Relaxed structures: YZn on amorphous SiO2

The learned potential PET-MAD made the oxide and the electrode by melting and quenching. DFT then relaxed the atoms toward forces of 0.1 eV/Å.

A periodic stack of oxide and electrode (O68Si34Y25Zn25), relaxed in r2SCAN:
152
Lattice="10.5 0 0 0 10.5 0 0 0 26.4285" pbc="T T T"
Si 7.562 8.95 0.2
O 2.509 7.136 0.365
O 7.092 7.408 0.401
O 5.833 5.055 0.677
Si 5.57 3.502 1.045
Si 3.636 8.138 0.966
O 7.032 2.818 1.238
O 9.705 3.521 1.228
Si 0.57 4.411 1.337
Si 6.211 6.468 1.375
O 1.897 3.51 1.586
O 4.827 7.264 1.633
O 7.591 9.692 1.625
Si 8.453 2.863 2.037
O 3.107 9.102 2.141
O 2.946 1.22 2.324
O 4.529 3.38 2.294
O 8.863 1.354 2.436
Si 3.008 2.822 2.546
O 0.381 5.481 2.541
O 7.093 6.133 2.702
Si 8.25 10.427 2.898
Si 2.822 10.33 3.148
O 8.173 3.749 3.36
O 9.369 9.444 3.496
O 1.34 10.125 3.736
Si 7.754 5.218 3.875
O 7.147 0.171 4.055
O 2.631 3.16 4.071
Si 0.205 6.028 4.059
O 0.598 7.592 4.145
Si 0.209 9.149 4.339
O 3.839 10.414 4.406
O 9.12 5.88 4.465
O 5.081 7.208 4.753
O 6.579 4.994 4.993
O 1.244 5.219 5.01
Si 2.437 4.159 5.322
O 3.886 4.91 5.537
Si 5.239 5.748 5.484
Si 7.059 10.474 5.666
O 0.003 9.475 5.905
Si 4.162 0.049 5.989
O 6.856 8.866 5.998
O 5.664 0.688 6.122
Si 5.482 8.032 6.13
O 8.412 0.497 6.367
O 2.065 3.288 6.602
O 4.277 9.007 6.573
O 3.045 0.803 6.86
O 5.625 6.552 6.949
Si 9.884 0.047 6.968
O 0.382 1.347 7.127
Si 1.947 1.936 7.547
O 9.736 9.958 8.453
Y 6.503 5.589 9.02
Zn 5.616 2.609 9.235
Y 3.473 0.552 9.664
Y 10.43 1.336 9.846
Y 3.267 7.591 10.001
Y 9.804 8.377 10.026
Zn 0.402 5.471 10.071
Y 3.191 3.735 10.244
Y 6.34 9.659 10.947
Zn 8.671 5.74 11.214
Zn 1.563 9.624 11.416
Y 7.273 2.954 11.572
Zn 8.98 0.109 11.944
Zn 10.283 3.72 11.864
Y 5.79 6.144 12.153
Zn 4.787 1.275 12.337
Y 2.022 5.83 12.451
Zn 8.174 8.034 12.714
Y 1.768 1.674 12.982
Zn 4.247 3.615 13.259
Y 3.741 8.863 13.441
Zn 7.097 10.259 13.7
Y 0.056 9.338 14.131
Y 8.981 2.108 14.243
Y 9.423 5.622 14.21
Zn 6.672 4.182 14.482
Zn 4.311 5.853 14.588
Zn 1.684 7.098 15.004
Y 5.109 1.283 15.334
Y 6.46 7.724 15.366
Y 2.182 3.978 15.592
Zn 0.772 1.202 15.904
Zn 9.16 7.87 16.066
Zn 7.959 10.331 16.174
Zn 2.282 9.243 16.449
Zn 10.068 3.627 16.549
Zn 5.186 4.268 16.53
Zn 7.321 2.683 16.674
Zn 3.528 7.007 16.75
Zn 4.708 9.336 17.152
Si 10.436 9.718 17.23
Y 7.989 5.261 17.603
Y 0.641 6.568 17.63
Zn 6.309 0.504 18.068
Y 2.832 1.234 18.082
Zn 3.399 4.848 18.23
Zn 5.455 6.571 18.283
Y 9.248 1.589 18.409
Y 8.141 8.609 18.826
O 9.239 6.452 19.109
Y 5.778 3.098 19.207
Y 2.887 8.224 19.556
O 2.589 10.423 20.033
O 1.157 2.145 20.144
O 1.036 7.12 20.11
O 0.218 4.726 20.428
Si 10.175 6.295 20.431
O 9.303 8.863 20.684
O 9.317 2.563 20.938
Si 1.803 0.869 21.04
Si 0.297 3.267 21.016
O 6.748 2.685 21.524
O 0.566 0.155 21.785
O 9.235 6.346 21.771
Si 8.201 1.9 21.919
Si 9.67 9.782 21.905
O 2.835 1.676 22.037
O 8.419 0.344 22.071
O 3.807 7.093 22.125
O 6.695 7.356 22.279
O 3.273 4.423 22.447
O 0.906 3.281 22.537
Si 7.964 6.417 22.753
Si 2.489 3.038 22.866
O 7.259 4.973 22.948
Si 6.833 3.448 23.041
Si 5.231 7.441 22.971
Si 3.484 5.833 23.219
O 9.84 9.051 23.343
O 8.157 2.568 23.426
O 5.065 8.864 23.685
O 5.51 3.122 23.862
O 4.93 6.143 23.959
O 8.513 6.958 24.179
O 2.33 5.989 24.328
O 2.961 2.749 24.391
Si 9.576 8.117 24.616
O 4.61 0.711 24.651
Si 4.472 2.301 24.807
O 0.463 7.512 25.147
Si 5.076 9.726 25.053
Si 1.544 6.461 25.678
O 6.559 9.771 25.665
O 8.984 8.941 25.879
O 4.106 9.058 26.148
O 4.783 2.732 26.306
O 0.804 5.198 26.369

A periodic stack of oxide and electrode (O68Si34Y25Zn25), relaxed in r2SCAN:
152
Lattice="10.5 0 0 0 10.5 0 0 0 27.3028" pbc="T T T"
O 4.93 1.88 0.128
O 5.474 8.951 0.18
Si 9.301 7.847 1.076
O 7.767 8.362 1.11
O 6.647 0.476 1.445
O 3.051 0.632 1.372
Si 6.493 9.327 1.393
Si 5.742 1.822 1.535
O 10.119 9.074 1.687
O 6.369 3.316 1.943
O 9.714 6.521 1.924
O 0.761 0.701 2.326
O 1.876 6.377 2.364
O 4.008 4.691 2.456
Si 2.3 0.984 2.778
O 4.652 2.025 2.806
O 6.025 8.989 2.888
Si 10.21 10.136 2.865
Si 5.096 3.615 2.994
Si 0.373 6.04 2.964
Si 3.266 5.99 3.13
O 0.285 4.443 3.228
O 8.806 0.325 3.339
O 4.376 7.141 3.268
O 2.002 2.456 3.446
O 2.912 0.007 3.943
Si 5.563 7.952 4.032
Si 0.729 3.197 4.171
O 0.335 9.463 4.186
O 0.122 6.777 4.38
O 9.851 2.388 4.505
O 5.416 4.06 4.522
O 6.777 6.959 4.54
O 2.772 5.679 4.621
Si 8.762 1.187 4.736
O 7.212 1.597 5.073
O 5.072 8.768 5.325
O 4.37 1.363 5.519
Si 3.16 0.219 5.553
O 1.387 3.67 5.588
Si 0.248 9.878 5.746
O 9.376 0.246 5.931
Si 2.258 4.981 5.968
Si 10.444 6.895 5.985
O 1.553 0.322 6.104
Si 5.902 1.473 6.084
Si 5.271 4.322 6.117
Si 7.27 6.782 6.107
O 8.879 6.455 6.276
O 0.201 8.435 6.498
O 3.736 4.606 6.637
O 6.373 5.436 6.638
O 1.153 5.987 6.666
O 3.631 9.824 6.838
O 5.852 2.958 6.864
O 6.882 8.093 6.931
O 6.171 0.165 7.011
Si 5.356 9.025 7.026
Y 2.546 10.062 8.862
Y 6.636 4.221 9.119
Y 6.913 0.256 9.254
Zn 5.076 8.579 9.495
Zn 0.943 2.213 9.914
Zn 9.964 0.084 9.965
Zn 8.852 2.36 10.139
Zn 4.881 6.277 10.423
Zn 2.714 7.648 10.612
Zn 0.367 8.465 10.724
Zn 4.49 0.851 10.776
Y 0.482 5.403 10.803
Y 3.475 3.627 10.899
Y 7.825 7.576 10.906
Zn 6.399 2.418 11.291
Zn 8.361 4.353 11.462
Y 1.795 0.61 12.23
Zn 10.433 2.811 12.272
Y 4.816 8.856 12.418
Y 8.423 0.334 12.505
Zn 3.055 6.149 12.611
Y 5.931 5.334 12.912
Zn 9.04 6.102 13.159
Y 0.748 7.879 13.677
Y 4.983 1.678 13.769
Y 1.931 4.054 14.253
Y 8.629 3.556 14.484
Zn 2.878 10.145 14.719
Y 7.673 8.161 14.81
Zn 7.455 0.84 15.306
Y 0.002 0.682 15.483
Y 3.28 7.615 15.999
Zn 5.324 9.925 16.01
Y 5.569 4.373 16.203
Zn 0.721 5.984 16.236
Zn 0.219 3.547 16.685
Zn 10.182 8.22 16.695
Y 3.202 1.654 16.77
Zn 6.052 7.495 17.01
Zn 6.011 1.695 17.297
Zn 8.425 2.494 17.353
Y 8.541 5.692 17.426
Zn 1.662 9.704 17.452
Zn 2.526 4.435 17.577
Y 7.721 9.86 18.007
Zn 4.418 6.114 18.254
Y 0.718 1.807 18.917
Y 1.66 6.977 19.126
Y 4.19 9.573 19.087
Y 4.678 3.293 19.313
Si 10.351 9.097 19.468
O 6.265 9.508 19.902
O 8.729 9.249 20.144
O 0.317 0.142 20.457
O 2.734 8.757 20.633
O 7.172 7.185 20.921
Si 7.35 8.844 20.887
O 2.819 6.279 21.42
O 0.919 2.264 21.727
O 5.322 5.257 21.663
O 4.831 7.838 21.845
Si 3.206 7.859 21.832
O 3.149 3.739 21.942
Si 6.019 6.725 21.946
Si 0.511 0.658 21.953
Si 3.775 5.208 22.214
O 7.251 9.251 22.491
Si 1.765 3.274 22.692
O 9.769 0.42 23.029
O 1.572 10.466 23.018
O 0.936 4.609 23.152
O 2.697 7.964 23.382
O 6.539 6.921 23.475
O 3.872 5.674 23.767
Si 6.937 8.46 23.89
O 2.21 2.526 24.045
Si 0.366 10.374 24.162
Si 3.101 6.9 24.557
Si 0.655 5.174 24.679
O 9.91 6.224 24.656
O 8.223 8.307 24.839
O 0.197 8.891 24.767
O 5.803 9.209 24.795
O 1.857 6.12 25.233
O 0.49 1.015 25.322
Si 9.656 7.729 25.265
Si 1.38 2.381 25.436
O 0.547 3.797 25.582
O 3.909 7.692 25.709
Si 4.749 9.059 26.035
O 3.748 10.35 26.173
O 2.434 2.157 26.625
O 9.747 7.593 26.858
Si 3.518 1.103 27.201
